Relaxed structures: Pna21 BeSiN2(100) on Fm-3m MgO(100)

2 cells of BeSiN2(100) on 6 of MgO(100), with [010] along [011]; the film is strained by +3.1% and −5.0% in the plane and +0.3% along its normal. The learned potential PET-MAD placed the film on the substrate, for up to three pairs of terminations. DFT then relaxed up to 6 Å on each side of the interface, with the rest of the substrate held and the rest of the film rigid, and the same atoms of each slab alone.

The interface (28 Be, 54 Mg, 56 N, 54 O and 28 Si atoms), relaxed in r2SCAN+rVV10:
220
Lattice="5.9181 0 0 0 8.8772 0 0 0 48" pbc="T T F"
Mg 2.956 0 6.568
Mg 5.915 0 6.568
O 1.477 1.479 6.552
O 4.436 1.479 6.552
Mg 2.956 2.959 6.568
Mg 5.915 2.959 6.568
O 1.477 4.438 6.552
O 4.436 4.438 6.552
Mg 2.956 5.918 6.568
Mg 5.915 5.918 6.568
O 1.477 7.397 6.552
O 4.436 7.397 6.552
O 2.956 -0.001 8.675
O 5.915 -0.001 8.675
Mg 1.477 1.479 8.656
Mg 4.436 1.479 8.656
O 2.956 2.958 8.675
O 5.915 2.958 8.675
Mg 1.477 4.439 8.656
Mg 4.436 4.439 8.656
O 2.956 5.918 8.675
O 5.915 5.918 8.675
Mg 1.477 7.397 8.656
Mg 4.436 7.397 8.656
Mg 2.957 0 10.751
Mg 5.916 0 10.751
O 1.478 1.479 10.768
O 4.437 1.479 10.768
Mg 2.957 2.959 10.751
Mg 5.916 2.959 10.751
O 1.478 4.438 10.768
O 4.437 4.438 10.768
Mg 2.957 5.918 10.751
Mg 5.916 5.918 10.751
O 1.478 7.397 10.768
O 4.437 7.397 10.768
O 0 0 12.851
O 2.959 0 12.851
Mg 1.48 1.48 12.851
Mg 4.439 1.48 12.851
O 0 2.959 12.851
O 2.959 2.959 12.851
Mg 1.48 4.439 12.851
Mg 4.439 4.439 12.851
O 0 5.918 12.851
O 2.959 5.918 12.851
Mg 1.48 7.398 12.851
Mg 4.439 7.398 12.851
Mg 0 0 14.943
Mg 2.959 0 14.943
O 1.48 1.48 14.943
O 4.439 1.48 14.943
Mg 0 2.959 14.943
Mg 2.959 2.959 14.943
O 1.48 4.439 14.943
O 4.439 4.439 14.943
Mg 0 5.918 14.943
Mg 2.959 5.918 14.943
O 1.48 7.398 14.943
O 4.439 7.398 14.943
O 0 0 17.035
O 2.959 0 17.035
Mg 1.48 1.48 17.035
Mg 4.439 1.48 17.035
O 0 2.959 17.035
O 2.959 2.959 17.035
Mg 1.48 4.439 17.035
Mg 4.439 4.439 17.035
O 0 5.918 17.035
O 2.959 5.918 17.035
Mg 1.48 7.398 17.035
Mg 4.439 7.398 17.035
O 1.479 1.484 19.12
O 4.442 1.48 19.128
Mg 2.967 2.978 19.131
Mg 5.912 2.977 19.144
O 1.472 4.46 19.122
O 4.445 4.462 19.148
Mg 2.973 5.91 19.138
Mg 5.905 5.909 19.128
O 1.476 7.375 19.117
Mg 2.963 8.87 19.134
Mg 5.916 8.874 19.137
O 4.443 7.375 19.155
Mg 1.483 7.378 21.145
Mg 1.509 1.517 21.201
Mg 4.419 1.517 21.184
O 0.016 3.015 21.244
O 2.951 3.006 21.179
Mg 1.497 4.435 21.18
O 0.03 8.833 21.197
O 2.938 8.828 21.206
O 2.905 5.919 21.325
Mg 4.429 7.365 21.307
Mg 4.403 4.44 21.392
O 0.063 5.909 21.427
O 4.467 1.451 23.142
Mg 5.869 0.112 23.233
O 1.534 1.505 23.15
Mg 2.984 0.102 23.292
O 4.428 7.461 23.328
Mg 5.905 2.805 23.384
O 4.37 4.393 23.459
Mg 3.049 2.758 23.715
Mg 5.834 5.907 23.697
Mg 3.161 5.958 23.91
O 1.379 7.83 24.022
O 1.249 4.252 24.156
Si 0.91 7.937 25.69
N 3.681 2.044 25.752
N 0.73 2.064 25.756
Si 0.872 3.756 25.786
N 0.7 6.285 25.901
N 3.688 6.367 25.864
Be 3.789 7.947 26.061
Be 3.765 3.562 26.182
N 5.309 8.63 26.291
Si 5.169 1.497 26.436
Be 2.246 1.471 26.468
N 5.265 4.172 26.586
Si 5.128 5.879 26.638
N 2.264 8.604 26.556
N 2.277 4.186 26.682
Be 2.269 5.854 26.668
N 5.174 1.902 28.2
N 2.248 1.926 28.31
Si 2.224 3.633 28.309
Be 5.236 3.602 28.271
N 2.244 6.398 28.338
N 5.163 6.394 28.3
Si 2.225 8.115 28.25
Be 5.221 8.071 28.33
N 3.704 8.6 29.035
Be 0.737 1.423 29.057
Si 3.737 1.448 29.073
N 0.775 4.16 29.097
N 3.702 4.152 29.072
Be 0.744 5.865 29.098
Si 3.715 5.878 29.111
N 0.775 8.602 29.077
Si 0.765 3.657 30.744
Si 0.765 8.095 30.744
N 0.726 1.939 30.784
N 3.742 1.936 30.753
Be 3.712 3.639 30.757
N 0.726 6.378 30.784
N 3.742 6.374 30.753
Be 3.712 8.078 30.757
Be 2.242 1.415 31.58
Si 5.185 1.444 31.592
N 2.209 4.156 31.58
N 5.225 4.165 31.554
Be 2.242 5.854 31.58
Si 5.185 5.883 31.592
N 2.209 8.594 31.58
N 5.225 8.603 31.554
N 5.169 1.943 33.244
Si 2.227 3.657 33.235
N 5.169 6.382 33.244
Si 2.227 8.096 33.235
N 2.262 1.938 33.273
Be 5.2 3.641 33.251
N 2.262 6.376 33.273
Be 5.2 8.08 33.251
N 3.681 4.168 34.046
N 3.681 8.606 34.046
Be 0.749 1.422 34.072
Si 3.727 1.445 34.081
N 0.787 4.159 34.074
Be 0.749 5.861 34.072
Si 3.727 5.883 34.081
N 0.787 8.597 34.074
N 3.742 1.936 35.736
Be 3.712 3.639 35.74
Si 0.765 3.657 35.727
N 3.742 6.374 35.736
Si 0.765 8.095 35.727
Be 3.712 8.078 35.74
N 0.726 1.939 35.767
N 0.726 6.378 35.767
N 5.225 4.165 36.538
N 5.225 8.603 36.538
Be 2.242 1.415 36.563
Si 5.185 1.444 36.575
N 2.209 4.156 36.563
Be 2.242 5.854 36.563
Si 5.185 5.883 36.575
N 2.209 8.594 36.563
N 5.175 1.948 38.233
Si 2.222 3.676 38.223
Be 5.207 3.652 38.241
N 5.175 6.387 38.233
Si 2.222 8.115 38.223
Be 5.207 8.09 38.241
N 2.251 1.948 38.25
N 2.251 6.387 38.25
Be 0.764 1.403 38.979
Si 3.712 1.434 39.013
N 3.701 4.168 38.986
Be 0.764 5.841 38.979
Si 3.712 5.873 39.013
N 3.701 8.607 38.986
N 0.775 4.153 39.066
N 0.775 8.591 39.066
N 3.736 1.952 40.707
N 3.736 6.391 40.707
N 0.767 1.958 40.791
Si 0.854 3.691 40.795
N 0.767 6.397 40.791
Si 0.854 8.13 40.795
Be 3.667 3.646 40.858
Be 3.667 8.085 40.858
Be 2.257 1.276 41.28
Si 5.202 1.322 41.266
Be 2.257 5.714 41.28
Si 5.202 5.761 41.266
N 5.228 4.146 41.495
N 2.269 4.184 41.516
N 2.269 8.622 41.516
N 5.228 8.584 41.495

The strained slab of Pna21 BeSiN2(100) alone (28 Be, 56 N and 28 Si atoms), relaxed in r2SCAN+rVV10:
112
Lattice="5.9181 0 0 0 8.8772 0 0 0 28.8" pbc="T T F"
N 3.69 1.974 6.537
N 3.69 6.412 6.537
N 0.731 1.939 6.552
N 0.731 6.377 6.552
Be 3.698 3.51 6.76
Si 0.759 3.555 6.773
Be 3.698 7.949 6.76
Si 0.759 7.994 6.773
Be 2.29 1.439 7.205
Si 5.106 1.474 7.246
Be 2.29 5.878 7.205
Si 5.106 5.913 7.246
N 2.221 4.182 7.344
N 5.196 4.181 7.273
N 2.221 8.62 7.344
N 5.196 8.62 7.273
N 5.186 1.935 8.986
Si 2.241 3.657 9.037
N 5.186 6.374 8.986
Si 2.241 8.095 9.037
N 2.256 1.95 9.066
Be 5.199 3.623 9.055
N 2.256 6.389 9.066
Be 5.199 8.062 9.055
Be 0.748 1.434 9.813
Si 3.738 1.459 9.825
N 0.781 4.167 9.825
N 3.708 4.169 9.801
Be 0.748 5.872 9.813
Si 3.738 5.898 9.825
N 0.781 8.606 9.825
N 3.708 8.608 9.801
N 0.734 1.947 11.523
N 3.749 1.943 11.493
Be 3.719 3.647 11.497
Si 0.773 3.664 11.484
N 0.734 6.385 11.523
N 3.749 6.382 11.493
Si 0.773 8.103 11.484
Be 3.719 8.085 11.497
Be 2.25 1.423 12.32
Si 5.193 1.452 12.332
N 2.216 4.163 12.32
N 5.232 4.172 12.294
Be 2.25 5.862 12.32
Si 5.193 5.89 12.332
N 2.216 8.602 12.32
N 5.232 8.611 12.294
N 2.269 1.945 14.013
N 5.177 1.95 13.984
Be 5.207 3.648 13.99
Si 2.234 3.665 13.975
N 2.269 6.384 14.013
N 5.177 6.389 13.984
Si 2.234 8.103 13.975
Be 5.207 8.087 13.99
Be 0.756 1.43 14.811
Si 3.734 1.452 14.821
N 0.794 4.166 14.814
N 3.688 4.175 14.786
Be 0.756 5.868 14.811
Si 3.734 5.891 14.821
N 0.794 8.604 14.814
N 3.688 8.614 14.786
N 0.734 1.947 16.506
N 3.749 1.943 16.476
Be 3.719 3.647 16.48
Si 0.773 3.664 16.467
N 0.734 6.385 16.506
N 3.749 6.382 16.476
Si 0.773 8.103 16.467
Be 3.719 8.085 16.48
Be 2.25 1.423 17.303
Si 5.193 1.452 17.315
N 2.216 4.163 17.303
N 5.232 4.172 17.277
Be 2.25 5.862 17.303
Si 5.193 5.89 17.315
N 2.216 8.602 17.303
N 5.232 8.611 17.277
N 2.258 1.956 18.99
N 5.182 1.955 18.973
Si 2.23 3.684 18.963
Be 5.214 3.659 18.981
N 2.258 6.394 18.99
N 5.182 6.394 18.973
Si 2.23 8.122 18.963
Be 5.214 8.098 18.981
Be 0.771 1.41 19.718
N 3.709 4.176 19.725
Be 0.771 5.849 19.718
N 3.709 8.614 19.725
Si 3.72 1.441 19.753
N 0.783 4.16 19.806
Si 3.72 5.88 19.753
N 0.783 8.599 19.806
N 3.744 1.96 21.447
N 3.744 6.399 21.447
N 0.775 1.966 21.531
Si 0.862 3.699 21.535
N 0.775 6.404 21.531
Si 0.862 8.137 21.535
Be 3.675 3.654 21.598
Be 3.675 8.092 21.598
Be 2.265 1.283 22.02
Si 5.209 1.329 22.005
Be 2.265 5.722 22.02
Si 5.209 5.768 22.005
N 5.236 4.153 22.235
N 5.236 8.592 22.235
N 2.276 4.191 22.255
N 2.276 8.63 22.255
